Relaxed structures: Pnnm RuP2(001) on P63/mmc WSe2(0001)

2 cells of RuP2(001) on 6 of WSe2(0001), with [010] along [1-100]; the film is strained by −3.0% and −3.0% in the plane and +1.7% along its normal. The learned potential PET-MAD placed the film on the substrate, for up to three pairs of terminations. DFT then relaxed up to 6 Å on each side of the interface, with the rest of the substrate held and the rest of the film rigid, and the same atoms of each slab alone.

The interface (64 P, 32 Ru, 48 Se and 24 W atoms), relaxed in r2SCAN+rVV10:
168
Lattice="0 5.7146 0 -9.8979 0 0 0 0 60.48" pbc="T T F"
Se -8.242 0.946 6.503
Se -4.942 0.946 6.503
Se -1.643 0.946 6.503
Se -9.892 3.803 6.503
Se -6.592 3.803 6.503
Se -3.293 3.803 6.503
W -9.894 1.898 8.166
W -6.595 1.898 8.166
W -3.296 1.898 8.166
W -8.245 4.755 8.166
W -4.945 4.755 8.166
W -1.646 4.755 8.166
Se -8.245 0.945 9.827
Se -4.945 0.945 9.827
Se -1.646 0.945 9.827
Se -9.894 3.803 9.827
Se -6.595 3.803 9.827
Se -3.296 3.803 9.827
Se -6.599 1.905 13.143
Se -3.299 1.905 13.143
Se 0 1.905 13.143
Se -8.248 4.762 13.143
Se -4.949 4.762 13.143
Se -1.65 4.762 13.143
W -8.248 0.952 14.809
W -4.949 0.952 14.809
W -1.65 0.952 14.809
W -6.599 3.81 14.809
W -3.299 3.81 14.809
W 0 3.81 14.809
Se -6.599 1.905 16.475
Se -3.299 1.905 16.475
Se 0 1.905 16.475
Se -8.248 4.762 16.475
Se -4.949 4.762 16.475
Se -1.65 4.762 16.475
Se -8.248 0.952 19.684
Se -4.949 0.952 19.684
Se -1.65 0.952 19.684
Se -6.599 3.81 19.684
Se -3.299 3.81 19.684
Se 0 3.81 19.684
W -6.599 1.905 21.35
W -3.299 1.905 21.35
W 0 1.905 21.35
W -8.248 4.762 21.35
W -4.949 4.762 21.35
W -1.65 4.762 21.35
Se -8.248 0.952 23.017
Se -4.949 0.952 23.017
Se -1.65 0.952 23.017
Se -6.599 3.81 23.017
Se -3.299 3.81 23.017
Se 0 3.81 23.017
Se -3.267 0.017 26.222
Se -4.929 2.848 26.19
Se -6.597 5.709 26.224
Se -9.879 0.021 26.26
Se -8.249 2.844 26.276
Se -1.609 2.869 26.279
W -6.551 1.911 27.89
W -3.305 1.933 27.888
W -4.925 4.737 27.854
W -8.243 4.763 27.911
W -1.627 4.798 27.919
W -9.881 1.884 27.961
Se -3.32 0.02 29.507
Se -6.544 5.709 29.512
Se -8.174 2.853 29.607
Se -4.938 2.876 29.592
Se -1.663 2.907 29.597
Se -9.871 5.704 29.639
Ru -2.408 2.916 32.078
Ru -7.414 2.952 32.082
P -6.597 0.839 32.177
P -1.596 0.756 32.157
P -3.217 5.041 32.198
P -8.219 5.101 32.17
P -9.027 2.22 33.491
P -4.077 2.222 33.475
P -0.789 3.637 33.485
P -5.741 3.652 33.467
Ru -9.858 0.074 33.612
Ru -4.906 0.078 33.554
P -6.571 0.804 35.038
P -1.632 0.799 35.049
Ru -7.379 2.938 35.032
Ru -2.441 2.931 35.033
P -8.184 5.072 35.048
P -3.246 5.067 35.044
Ru -9.857 0.078 36.506
Ru -4.908 0.079 36.494
P -9.044 2.217 36.492
P -4.099 2.217 36.495
P -5.72 3.655 36.493
P -0.773 3.654 36.492
P -6.569 0.795 37.972
P -1.62 0.795 37.972
Ru -7.386 2.937 37.975
Ru -2.437 2.937 37.975
P -8.192 5.08 37.973
P -3.243 5.08 37.973
Ru -9.855 0.076 39.442
Ru -4.906 0.076 39.442
P -9.046 2.219 39.442
P -4.097 2.219 39.442
P -5.72 3.649 39.443
P -0.771 3.649 39.443
P -6.569 0.795 40.909
P -1.62 0.795 40.909
Ru -7.386 2.937 40.912
Ru -2.437 2.937 40.912
P -8.192 5.08 40.91
P -3.243 5.08 40.91
Ru -9.855 0.076 42.379
Ru -4.906 0.076 42.379
P -9.046 2.219 42.378
P -4.097 2.219 42.378
P -5.72 3.649 42.38
P -0.771 3.649 42.38
P -6.569 0.795 43.846
P -1.62 0.795 43.846
Ru -7.386 2.937 43.849
Ru -2.437 2.937 43.849
P -8.192 5.08 43.847
P -3.243 5.08 43.847
Ru -9.855 0.076 45.316
Ru -4.906 0.076 45.316
P -9.046 2.219 45.315
P -4.097 2.219 45.315
P -5.72 3.649 45.316
P -0.771 3.649 45.316
P -6.569 0.795 46.783
P -1.62 0.795 46.783
Ru -7.386 2.937 46.785
Ru -2.437 2.937 46.785
P -8.192 5.08 46.784
P -3.243 5.08 46.784
Ru -9.855 0.076 48.253
Ru -4.906 0.076 48.253
P -9.046 2.219 48.252
P -4.097 2.219 48.252
P -5.72 3.649 48.253
P -0.771 3.649 48.253
P -6.567 0.791 49.723
P -1.618 0.791 49.723
Ru -7.384 2.936 49.714
Ru -2.435 2.936 49.714
P -8.193 5.08 49.723
P -3.244 5.08 49.723
Ru -9.855 0.076 51.161
Ru -4.907 0.076 51.161
P -9.049 2.213 51.182
P -4.1 2.213 51.182
P -5.716 3.655 51.183
P -0.767 3.655 51.183
Ru -7.384 2.935 52.593
Ru -2.435 2.935 52.593
P -6.561 0.796 52.683
P -1.612 0.796 52.683
P -8.197 5.08 52.689
P -3.248 5.08 52.689
Ru -9.859 0.078 53.995
Ru -4.91 0.078 53.995
P -9.062 2.22 54.083
P -4.113 2.22 54.083
P -5.701 3.648 54.084
P -0.752 3.648 54.084

The strained slab of Pnnm RuP2(001) alone (64 P and 32 Ru atoms), relaxed in r2SCAN+rVV10:
96
Lattice="0 5.7146 0 -9.8979 0 0 0 0 35.84" pbc="T T F"
P -6.591 0.826 6.892
P -1.641 0.826 6.892
Ru -7.373 2.945 6.948
Ru -2.424 2.945 6.948
P -8.155 5.065 6.892
P -3.206 5.065 6.892
P -9.009 2.224 8.316
P -4.06 2.224 8.316
P -5.737 3.667 8.316
P -0.788 3.667 8.317
Ru -9.847 0.088 8.366
Ru -4.898 0.088 8.366
P -6.558 0.804 9.834
P -1.609 0.804 9.834
Ru -7.373 2.946 9.844
Ru -2.425 2.946 9.844
P -8.187 5.088 9.835
P -3.238 5.088 9.835
Ru -9.847 0.088 11.309
Ru -4.898 0.088 11.309
P -9.037 2.224 11.307
P -4.088 2.224 11.307
P -5.711 3.668 11.308
P -0.762 3.668 11.308
P -6.559 0.804 12.78
P -1.61 0.804 12.78
Ru -7.376 2.946 12.783
Ru -2.427 2.946 12.783
P -8.182 5.089 12.782
P -3.233 5.089 12.782
P -9.037 2.229 14.25
P -4.088 2.229 14.25
Ru -9.846 0.086 14.251
Ru -4.897 0.086 14.251
P -5.711 3.659 14.251
P -0.762 3.659 14.251
P -6.559 0.804 15.717
P -1.61 0.804 15.717
Ru -7.376 2.946 15.72
Ru -2.427 2.946 15.72
P -8.182 5.089 15.719
P -3.233 5.089 15.719
Ru -9.846 0.086 17.187
Ru -4.897 0.086 17.187
P -9.037 2.229 17.187
P -4.088 2.229 17.187
P -5.711 3.659 17.188
P -0.762 3.659 17.188
P -6.559 0.804 18.654
P -1.61 0.804 18.654
Ru -7.376 2.946 18.657
Ru -2.427 2.946 18.657
P -8.182 5.089 18.655
P -3.233 5.089 18.655
Ru -9.846 0.086 20.124
Ru -4.897 0.086 20.124
P -9.037 2.229 20.124
P -4.088 2.229 20.124
P -5.711 3.659 20.125
P -0.762 3.659 20.125
P -6.559 0.804 21.591
P -1.61 0.804 21.591
Ru -7.376 2.946 21.594
Ru -2.427 2.946 21.594
P -8.182 5.089 21.592
P -3.233 5.089 21.592
Ru -9.846 0.086 23.061
Ru -4.897 0.086 23.061
P -9.037 2.229 23.06
P -4.088 2.229 23.06
P -5.711 3.659 23.062
P -0.762 3.659 23.062
P -6.558 0.8 24.531
P -1.609 0.8 24.531
Ru -7.374 2.945 24.522
Ru -2.425 2.945 24.522
P -8.184 5.09 24.531
P -3.235 5.09 24.531
Ru -9.846 0.086 25.969
Ru -4.897 0.086 25.969
P -9.039 2.223 25.991
P -4.09 2.223 25.991
P -5.706 3.664 25.991
P -0.757 3.664 25.991
Ru -7.374 2.945 27.401
Ru -2.425 2.945 27.401
P -6.551 0.805 27.492
P -1.603 0.805 27.492
P -8.188 5.089 27.498
P -3.239 5.089 27.498
Ru -9.849 0.088 28.803
Ru -4.9 0.088 28.803
P -9.053 2.229 28.891
P -4.104 2.229 28.891
P -5.692 3.657 28.892
P -0.743 3.657 28.892
